Relaxed surfaces of FeVO4 (P-1)

Miller indices refer to the conventional cell with roughly a = 6.7 Å, b = 8.1 Å, c = 9.3 Å, alpha = 96.7°, beta = 106.6°, gamma = 101.6°. A slab's termination, or an adsorbate's site, needn't be the most stable one. Unless it was free, the lattice is the bulk crystal's, which may come from another functional.

A (01-1) slab with H added as an adsorbate (12 Fe, 1 H, 48 O and 12 V atoms, net moment 0.8 μB), relaxed in r2SCAN with the first 36 atoms held:
73
Lattice="6.7082 0 0 -2.4302 10.7536 0 0 0 26.1155" pbc="T T F"
O 0.392 5.011 6.038
O 4.182 0.964 6.202
O 3.392 5.691 6.25
O 3.397 9.384 6.191
O 2.336 3.076 6.287
O 0.412 1.068 6.449
Fe 5.353 5.387 6.57
V 1.957 4.626 6.724
O -1.318 7.284 6.72
V 5.638 0.253 6.789
Fe 2.326 1.119 6.8
Fe 3.339 7.666 6.852
O 1.43 7.581 6.956
O -0.137 9.885 7.048
V -0.018 8.28 7.477
O 5.223 4.312 8.041
O 1.829 4.66 8.409
O 5.417 0.159 8.469
O 2.447 1.579 8.638
O 3.64 7.663 8.702
O -0.107 8.109 9.178
V 5.298 4.071 9.742
O 5.535 2.458 10.103
Fe 5.521 0.493 10.313
V 2.102 1.368 10.264
Fe 1.94 4.721 10.34
V 3.287 7.756 10.339
O 0.765 0.371 10.438
O 3.852 4.63 10.384
O -0.107 5.106 10.378
O 1.89 6.698 10.592
Fe -0.111 7.021 10.689
O 2.86 9.308 10.689
O 3.544 0.654 10.997
O 1.766 2.922 10.992
O 4.748 7.265 11.194
O 5.647 0.618 12.426
O 1.929 4.97 12.593
O 0.156 7.252 12.611
Fe 3.8 0.871 12.948
O -1.614 9.322 12.946
O 1.794 1.175 13.031
O 2.933 7.515 13.221
V 0.395 0.128 13.279
O 3.8 2.768 13.307
Fe 1.745 3.161 13.263
O -0.174 3.267 13.277
V 1.589 6.509 13.319
Fe 4.875 7.375 13.258
O 4.86 5.463 13.496
V 5.098 3.847 13.926
O 1.364 10.516 14.47
O 0.022 0.222 14.917
O 1.21 6.239 14.936
O 1.829 3.273 15.183
O -1.65 7.745 15.174
O 5.185 3.744 15.621
V 1.256 10.265 16.16
O 1.335 8.613 16.554
O 2.223 0.167 16.686
Fe 1.438 6.687 16.732
Fe 0.31 0.239 16.755
V 4.733 7.65 16.802
Fe 4.921 2.42 16.928
V 1.652 3.263 16.858
O 4.968 0.449 16.954
O 3.335 6.756 17.079
O 0.274 2.14 17.272
O 1.277 4.849 17.358
O 4.528 9.2 17.439
O 3.158 2.831 17.532
O -0.489 6.794 17.561
H -0.647 5.879 17.834

A (01-1) slab with H added as an adsorbate (12 Fe, 1 H, 48 O and 12 V atoms, net moment 0.7 μB), relaxed in r2SCAN with the first 36 atoms held:
73
Lattice="6.7082 0 0 -2.4302 10.7536 0 0 0 26.1155" pbc="T T F"
O 0.392 5.011 6.038
O 4.182 0.964 6.202
O 3.392 5.691 6.25
O 3.397 9.384 6.191
O 2.336 3.076 6.287
O 0.412 1.068 6.449
Fe 5.353 5.387 6.57
V 1.957 4.626 6.724
O -1.318 7.284 6.72
V 5.638 0.253 6.789
Fe 2.326 1.119 6.8
Fe 3.339 7.666 6.852
O 1.43 7.581 6.956
O -0.137 9.885 7.048
V -0.018 8.28 7.477
O 5.223 4.312 8.041
O 1.829 4.66 8.409
O 5.417 0.159 8.469
O 2.447 1.579 8.638
O 3.64 7.663 8.702
O -0.107 8.109 9.178
V 5.298 4.071 9.742
O 5.535 2.458 10.103
Fe 5.521 0.493 10.313
V 2.102 1.368 10.264
Fe 1.94 4.721 10.34
V 3.287 7.756 10.339
O 0.765 0.371 10.438
O 3.852 4.63 10.384
O -0.107 5.106 10.378
O 1.89 6.698 10.592
Fe -0.111 7.021 10.689
O 2.86 9.308 10.689
O 3.544 0.654 10.997
O 1.766 2.922 10.992
O 4.748 7.265 11.194
O 5.664 0.609 12.45
O 1.956 4.966 12.573
O 0.149 7.21 12.634
Fe 3.824 0.972 12.889
O -1.589 9.319 12.917
O 1.801 1.175 13.021
O 3.804 2.831 13.237
Fe 1.741 3.163 13.25
O -0.161 3.301 13.225
V 0.42 0.112 13.297
Fe 4.868 7.386 13.304
O 2.888 7.535 13.323
V 1.576 6.465 13.355
O 4.849 5.474 13.521
V 5.117 3.861 13.911
O 3.834 0.04 14.531
O 0.091 0.141 14.95
O 1.221 6.114 14.957
O 1.857 3.173 15.163
O -1.717 7.745 15.17
H 2.315 8.358 15.324
O 5.23 3.677 15.591
O 1.73 8.544 16.084
V 1.374 10.326 16.134
Fe 0.372 0.076 16.808
V 1.739 3.116 16.847
Fe 1.428 6.469 16.822
V 4.816 7.537 16.839
O -0.105 10.656 16.798
O 5.03 0.418 17.022
Fe 5.074 2.414 16.971
O 3.361 6.641 17.129
O 0.371 1.997 17.274
O 1.35 4.663 17.399
O -0.345 6.937 17.377
O 3.255 2.665 17.481
O 4.529 9.107 17.495

A (01-1) slab (12 Fe, 48 O and 12 V atoms), relaxed in r2SCAN with the first 36 atoms held:
72
Lattice="6.7082 0 0 -2.4302 10.7536 0 0 0 26.1155" pbc="T T F"
O 0.392 5.011 6.038
O 4.182 0.964 6.202
O 3.392 5.691 6.25
O 3.397 9.384 6.191
O 2.336 3.076 6.287
O 0.412 1.068 6.449
Fe 5.353 5.387 6.57
V 1.957 4.626 6.724
O -1.318 7.284 6.72
V 5.638 0.253 6.789
Fe 2.326 1.119 6.8
Fe 3.339 7.666 6.852
O 1.43 7.581 6.956
O -0.137 9.885 7.048
V -0.018 8.28 7.477
O 5.223 4.312 8.041
O 1.829 4.66 8.409
O 5.417 0.159 8.469
O 2.447 1.579 8.638
O 3.64 7.663 8.702
O -0.107 8.109 9.178
V 5.298 4.071 9.742
O 5.535 2.458 10.103
Fe 5.521 0.493 10.313
V 2.102 1.368 10.264
Fe 1.94 4.721 10.34
V 3.287 7.756 10.339
O 0.765 0.371 10.438
O 3.852 4.63 10.384
O -0.107 5.106 10.378
O 1.89 6.698 10.592
Fe -0.111 7.021 10.689
O 2.86 9.308 10.689
O 3.544 0.654 10.997
O 1.766 2.922 10.992
O 4.748 7.265 11.194
O 5.651 0.632 12.42
O 1.924 4.973 12.621
O 0.147 7.242 12.616
Fe 3.802 0.877 12.924
O -1.598 9.344 12.923
O 1.801 1.199 13.024
O 3.799 2.791 13.237
O -0.162 3.267 13.233
O 2.927 7.524 13.173
V 0.403 0.141 13.276
Fe 1.751 3.175 13.276
V 1.589 6.528 13.349
Fe 4.878 7.404 13.3
O 4.865 5.441 13.515
V 5.101 3.826 13.875
O 1.37 10.546 14.436
O 0.051 0.234 14.913
O 1.245 6.321 14.974
O -1.73 7.744 15.144
O 1.863 3.24 15.206
O 5.176 3.584 15.574
V 1.278 10.376 16.137
O 1.396 8.77 16.566
O 2.261 0.321 16.656
Fe 0.351 0.236 16.763
Fe 1.364 6.78 16.815
V 4.758 7.65 16.823
O 5.008 0.618 16.897
V 1.733 3.273 16.892
Fe 5.044 2.512 17.047
O 3.277 6.835 17.164
O 1.355 4.825 17.329
O 0.3 2.208 17.366
O -0.494 6.936 17.407
O 4.572 9.272 17.425
O 3.297 2.889 17.58

A (01-1) slab (12 Fe, 48 O and 12 V atoms), relaxed in HSE06+D4 with the first 36 atoms held:
72
Lattice="6.7082 0 0 -2.4302 10.7536 0 0 0 26.1155" pbc="T T F"
O 0.392 5.011 6.038
O 4.182 0.964 6.202
O 3.392 5.691 6.25
O 3.397 9.384 6.191
O 2.336 3.076 6.287
O 0.412 1.068 6.449
Fe 5.353 5.387 6.57
V 1.957 4.626 6.724
O -1.318 7.284 6.72
V 5.638 0.253 6.789
Fe 2.326 1.119 6.8
Fe 3.339 7.666 6.852
O 1.43 7.581 6.956
O -0.137 9.885 7.048
V -0.018 8.28 7.477
O 5.223 4.312 8.041
O 1.829 4.66 8.409
O 5.417 0.159 8.469
O 2.447 1.579 8.638
O 3.64 7.663 8.702
O -0.107 8.109 9.178
V 5.298 4.071 9.742
O 5.535 2.458 10.103
Fe 5.521 0.493 10.313
V 2.102 1.368 10.264
Fe 1.94 4.721 10.34
V 3.287 7.756 10.339
O 0.765 0.371 10.438
O 3.852 4.63 10.384
O -0.107 5.106 10.378
O 1.89 6.698 10.592
Fe -0.111 7.021 10.689
O 2.86 9.308 10.689
O 3.544 0.654 10.997
O 1.766 2.922 10.992
O 4.748 7.265 11.194
O 5.657 0.622 12.409
O 1.914 4.976 12.61
O 0.15 7.239 12.61
Fe 3.798 0.868 12.916
O -1.613 9.349 12.922
O 1.794 1.184 13.007
O 3.799 2.783 13.222
Fe 1.752 3.163 13.229
O -0.172 3.274 13.201
O 2.916 7.497 13.166
V 0.401 0.133 13.255
V 1.588 6.52 13.33
Fe 4.883 7.39 13.277
O 4.867 5.414 13.483
V 5.105 3.82 13.835
O 1.368 10.507 14.406
O 0.053 0.241 14.868
O 1.247 6.31 14.934
O 4.964 7.71 15.125
O 1.848 3.226 15.172
O 5.179 3.581 15.52
V 1.274 10.342 16.09
O 1.405 8.756 16.514
O 2.264 0.261 16.599
Fe 0.342 0.212 16.723
O 4.999 0.597 16.83
V 1.731 3.262 16.833
Fe 1.364 6.765 16.775
V 4.753 7.622 16.786
Fe 5.044 2.492 16.979
O 3.284 6.815 17.128
O 0.302 2.187 17.299
O 1.355 4.794 17.272
O -0.501 6.923 17.361
O 4.566 9.238 17.364
O 3.286 2.873 17.5

A (01-1) slab with H added as an adsorbate (12 Fe, 1 H, 48 O and 12 V atoms, net moment 1 μB), relaxed in HSE06+D4 with the first 36 atoms held:
73
Lattice="6.7082 0 0 -2.4302 10.7536 0 0 0 26.1155" pbc="T T F"
O 0.392 5.011 6.038
O 4.182 0.964 6.202
O 3.392 5.691 6.25
O 3.397 9.384 6.191
O 2.336 3.076 6.287
O 0.412 1.068 6.449
Fe 5.353 5.387 6.57
V 1.957 4.626 6.724
O -1.318 7.284 6.72
V 5.638 0.253 6.789
Fe 2.326 1.119 6.8
Fe 3.339 7.666 6.852
O 1.43 7.581 6.956
O -0.137 9.885 7.048
V -0.018 8.28 7.477
O 5.223 4.312 8.041
O 1.829 4.66 8.409
O 5.417 0.159 8.469
O 2.447 1.579 8.638
O 3.64 7.663 8.702
O -0.107 8.109 9.178
V 5.298 4.071 9.742
O 5.535 2.458 10.103
Fe 5.521 0.493 10.313
V 2.102 1.368 10.264
Fe 1.94 4.721 10.34
V 3.287 7.756 10.339
O 0.765 0.371 10.438
O 3.852 4.63 10.384
O -0.107 5.106 10.378
O 1.89 6.698 10.592
Fe -0.111 7.021 10.689
O 2.86 9.308 10.689
O 3.544 0.654 10.997
O 1.766 2.922 10.992
O 4.748 7.265 11.194
O 5.65 0.605 12.418
O 1.916 4.973 12.576
O 0.161 7.254 12.601
Fe 3.795 0.872 12.95
O -1.627 9.329 12.944
O 1.783 1.165 13.015
Fe 1.734 3.151 13.237
O -0.181 3.273 13.24
Fe 4.88 7.362 13.245
O 2.92 7.492 13.201
V 0.39 0.12 13.265
O 3.79 2.768 13.281
V 1.59 6.504 13.296
O 4.862 5.45 13.447
V 5.097 3.85 13.88
O 1.361 10.506 14.456
O 0.031 0.224 14.879
O 1.218 6.241 14.891
O 1.809 3.28 15.148
O -1.676 7.713 15.161
O 5.175 3.753 15.538
V 1.254 10.242 16.132
O 1.335 8.599 16.499
O 2.231 0.115 16.653
Fe 0.3 0.232 16.726
Fe 1.426 6.678 16.698
V 1.628 3.27 16.806
V 4.716 7.629 16.773
O 4.968 0.397 16.916
Fe 4.916 2.422 16.917
O 3.328 6.75 17.058
O 0.293 2.12 17.215
O 1.243 4.846 17.312
O 4.532 9.166 17.389
O 3.092 2.839 17.476
O -0.499 6.779 17.516
H -0.637 5.865 17.793
